Relaxed structures from a DFT study of one Ne atom on free-standing monolayer h-BN with a six-atom hole (one ring) whose 6 rim atoms each carry one H

They can include metastable forms, forms that only their symmetry keeps from distorting, and reference structures, such as a clean host or a free molecule. Many lattices were held, and may come from another functional. Learned potentials proposed many of the starting structures, and made any amorphous part.

A sheet (33 B, 6 H, 33 N and 1 Ne atoms), relaxed in r2SCAN+rVV10:
73
Lattice="14.9898 0 0 -7.4949 12.9816 0 0 0 14" pbc="T T F"
N 11.251 0.719 5.534
H 13.51 0.852 5.474
B 12.474 1.45 5.508
H 0.012 1.931 5.519
N 0.012 2.937 5.531
N 12.496 2.876 5.521
B -1.239 3.606 5.534
N 3.762 0.719 5.64
N 6.26 0.714 5.617
N 8.753 0.714 5.579
H 1.502 0.852 5.626
B 5.015 1.437 5.625
B 7.507 1.435 5.599
B 9.998 1.437 5.556
B 2.538 1.45 5.622
N 2.517 2.875 5.597
N 5.011 2.878 5.618
N 7.507 2.877 5.601
N 10.002 2.878 5.559
B 1.262 3.605 5.569
B 3.765 3.602 5.608
B 6.26 3.599 5.613
B 8.753 3.599 5.588
B 11.248 3.602 5.551
N -1.241 5.047 5.56
N 1.264 5.047 5.58
N 3.761 5.041 5.607
N 6.258 5.039 5.618
N 8.755 5.039 5.603
N 11.251 5.041 5.575
B -2.488 5.764 5.578
B 0.011 5.764 5.576
B 2.511 5.764 5.597
B 5.009 5.76 5.616
B 7.506 5.758 5.619
B 10.004 5.76 5.601
N -2.487 7.203 5.601
N 0.011 7.205 5.591
N 2.509 7.204 5.601
N 5.008 7.2 5.619
N 7.506 7.2 5.633
N 10.005 7.2 5.625
B -3.734 7.922 5.623
B -1.237 7.925 5.602
B 1.26 7.925 5.597
B 3.757 7.922 5.609
B 6.257 7.917 5.629
B 8.756 7.917 5.64
N -3.731 9.36 5.643
N -1.236 9.366 5.614
N 1.259 9.366 5.597
N 3.755 9.36 5.603
N 6.261 9.361 5.632
B -2.484 10.087 5.633
B 0.012 10.087 5.604
B 2.508 10.087 5.591
B 5.002 10.084 5.604
N -2.479 11.53 5.638
N 0.012 11.53 5.602
N 2.502 11.53 5.575
N 4.956 11.5 5.574
H 5.827 12.003 5.569
B 3.752 12.249 5.558
B -1.235 12.251 5.619
B 1.258 12.251 5.584
N 8.751 9.361 5.66
B -4.979 10.083 5.664
B 7.506 10.055 5.656
H 7.506 11.252 5.672
N -4.932 11.5 5.683
H -5.803 12.003 5.695
B -3.728 12.249 5.655
Ne 11.304 2.241 8.526

A sheet (33 B, 6 H, 33 N and 1 Ne atoms), relaxed in r2SCAN+rVV10:
73
Lattice="14.9898 0 0 -7.4949 12.9816 0 0 0 14" pbc="T T F"
H 13.488 0.868 5.822
N 11.229 0.734 5.923
B 12.452 1.466 5.892
N 12.474 2.89 5.938
H 7.487 11.265 5.91
N 4.934 11.515 5.925
H 5.805 12.018 5.909
B 3.73 12.263 5.934
N 3.741 0.733 6.04
N 6.238 0.728 6.028
N 8.731 0.729 5.987
H 1.482 0.865 5.987
B 7.485 1.449 6.009
B 2.517 1.464 6.014
B 4.993 1.452 6.034
B 9.976 1.452 5.961
H -0.011 1.945 5.965
N 2.495 2.89 6.014
N 4.989 2.893 6.03
N 7.484 2.892 6.01
N 9.979 2.893 5.973
N -0.011 2.951 5.977
B -1.261 3.62 5.966
B 1.239 3.619 6
B 3.743 3.616 6.026
B 6.238 3.613 6.023
B 8.731 3.613 5.999
B 11.226 3.616 5.971
N -1.263 5.061 5.992
N 1.242 5.061 6.011
N 3.739 5.056 6.026
N 6.236 5.054 6.023
N 8.733 5.054 6.012
N 11.23 5.056 5.998
B -2.51 5.778 6.004
B -0.011 5.778 6.008
B 2.489 5.778 6.019
B 4.987 5.775 6.022
B 7.484 5.773 6.019
B 9.982 5.775 6.013
N -2.508 7.218 6.023
N -0.01 7.219 6.02
N 2.488 7.218 6.015
N 4.986 7.215 6.011
N 7.484 7.214 6.016
N 9.983 7.215 6.027
B -3.756 7.936 6.03
B -1.259 7.939 6.026
B 1.238 7.94 6.015
B 3.735 7.937 6.002
B 6.235 7.932 6.001
B 8.734 7.931 6.021
N -3.753 9.375 6.039
N -1.258 9.38 6.033
N 1.238 9.381 6.007
N 3.733 9.375 5.979
N 6.24 9.375 5.97
N 8.73 9.375 6.014
B -5 10.098 6.042
B -2.506 10.101 6.04
B -0.01 10.102 6.018
B 2.486 10.101 5.983
B 4.98 10.098 5.956
B 7.485 10.07 5.964
N -2.5 11.544 6.041
N -0.01 11.545 6.013
N 2.48 11.545 5.965
B -1.256 12.266 6.028
B 1.236 12.266 5.988
N -4.954 11.514 6.074
H -5.825 12.017 6.078
B -3.75 12.263 6.053
Ne 7.372 12.978 8.178

A sheet (33 B, 6 H, 33 N and 1 Ne atoms), relaxed in r2SCAN+rVV10:
73
Lattice="14.9898 0 0 -7.4949 12.9816 0 0 0 14" pbc="T T F"
Ne 0.267 0.068 5.818
N 8.746 0.72 7.922
N 11.244 0.725 7.895
H 13.505 0.857 7.907
B 7.499 1.441 7.944
B 9.991 1.443 7.908
B 12.468 1.456 7.904
N 0.005 2.942 7.948
N 7.5 2.883 7.939
N 9.995 2.884 7.913
N 12.489 2.881 7.911
B -1.245 3.61 7.927
B 8.747 3.605 7.927
B 11.241 3.608 7.913
N 6.251 5.045 7.945
N 8.748 5.045 7.933
N 11.245 5.047 7.922
N -1.248 5.053 7.927
B -2.495 5.77 7.928
B 0.005 5.769 7.936
B 2.504 5.77 7.948
B 5.002 5.766 7.945
B 7.5 5.764 7.943
B 9.997 5.767 7.935
N -2.493 7.21 7.941
N 0.005 7.211 7.932
N 2.503 7.209 7.934
N 5.001 7.207 7.937
B -1.244 7.931 7.942
B 1.253 7.931 7.931
B 3.75 7.928 7.932
B 6.25 7.923 7.949
N 1.252 9.372 7.928
N 3.748 9.366 7.924
B 0.004 10.093 7.943
B 2.501 10.093 7.919
B 4.995 10.089 7.925
N 0.004 11.536 7.947
N 2.495 11.536 7.911
N 4.949 11.506 7.892
H 5.82 12.009 7.888
B 1.251 12.257 7.926
B 3.745 12.254 7.897
N 6.253 0.72 7.975
B 5.008 1.443 8.005
H 0.005 1.936 7.956
N 2.511 2.882 8.019
N 5.005 2.884 7.985
B 1.255 3.611 7.976
B 3.759 3.608 7.985
B 6.253 3.605 7.955
N 3.755 5.047 7.955
N 1.258 5.053 7.952
N 7.5 7.206 7.955
N 9.998 7.207 7.956
B -3.741 7.929 7.962
B 8.749 7.923 7.971
N -3.739 9.367 7.992
N -1.243 9.372 7.955
N 6.255 9.367 7.958
N 8.744 9.367 8.008
B -4.986 10.09 8.026
B -2.491 10.093 7.985
B 7.499 10.061 8.011
N -2.486 11.536 8.007
B -1.242 12.257 7.977
N 3.756 0.726 8.059
B 2.533 1.458 8.09
H 7.498 11.257 8.061
N -4.939 11.506 8.07
H -5.81 12.01 8.095
B -3.735 12.255 8.051
H 1.498 0.863 8.182

A sheet (33 B, 6 H and 33 N atoms), relaxed in r2SCAN+rVV10:
72
Lattice="14.9898 0 0 -7.4949 12.9816 0 0 0 14" pbc="T T F"
H 13.496 0.863 6.798
N 11.238 0.728 6.893
B 9.986 1.446 6.945
B 12.461 1.46 6.863
N 12.484 2.885 6.91
B -1.25 3.614 6.946
N 4.944 11.508 6.902
H 5.815 12.011 6.881
B 3.74 12.257 6.911
N 8.742 0.722 6.986
B 7.495 1.443 7.029
H 0.001 1.939 6.955
N 0.001 2.945 6.966
N 7.495 2.886 7.03
N 9.99 2.887 6.961
B 1.25 3.613 7.021
B 8.742 3.607 7.004
B 11.236 3.611 6.951
N 6.247 5.048 7.05
N 8.743 5.048 7.023
N 11.24 5.05 6.986
N -1.253 5.055 6.977
N 1.253 5.055 7.022
B -2.499 5.772 6.995
B 0 5.772 7.005
B 2.499 5.772 7.035
B 4.998 5.769 7.046
B 7.495 5.767 7.042
B 9.993 5.769 7.02
N -2.498 7.212 7.029
N 0 7.213 7.019
N 2.498 7.212 7.023
N 4.997 7.209 7.031
B -1.248 7.933 7.033
B 1.249 7.933 7.018
B 3.746 7.931 7.016
B 6.245 7.926 7.035
N 1.248 9.375 7.01
N 3.743 9.369 6.987
N 6.25 9.37 7.017
B 0 10.096 7.032
B 2.496 10.095 6.982
B 4.991 10.092 6.968
N 0 11.539 7.032
N 2.49 11.539 6.956
B 1.246 12.26 6.989
N 3.751 0.728 7.133
N 6.249 0.722 7.071
H 1.49 0.862 7.149
B 5.004 1.446 7.095
B 2.527 1.459 7.12
N 2.505 2.884 7.071
N 5 2.886 7.078
B 3.754 3.61 7.068
B 6.248 3.607 7.054
N 3.75 5.05 7.051
N 7.495 7.209 7.052
N 9.994 7.209 7.053
B -3.745 7.931 7.058
B 8.745 7.926 7.067
N -3.743 9.368 7.094
N -1.247 9.374 7.054
N 8.74 9.37 7.095
B -4.99 10.091 7.127
B -2.495 10.095 7.088
B 7.495 10.065 7.061
H 7.495 11.261 7.07
N -2.489 11.538 7.107
B -3.739 12.257 7.145
B -1.246 12.26 7.071
N -4.942 11.507 7.18
H -5.813 12.01 7.202
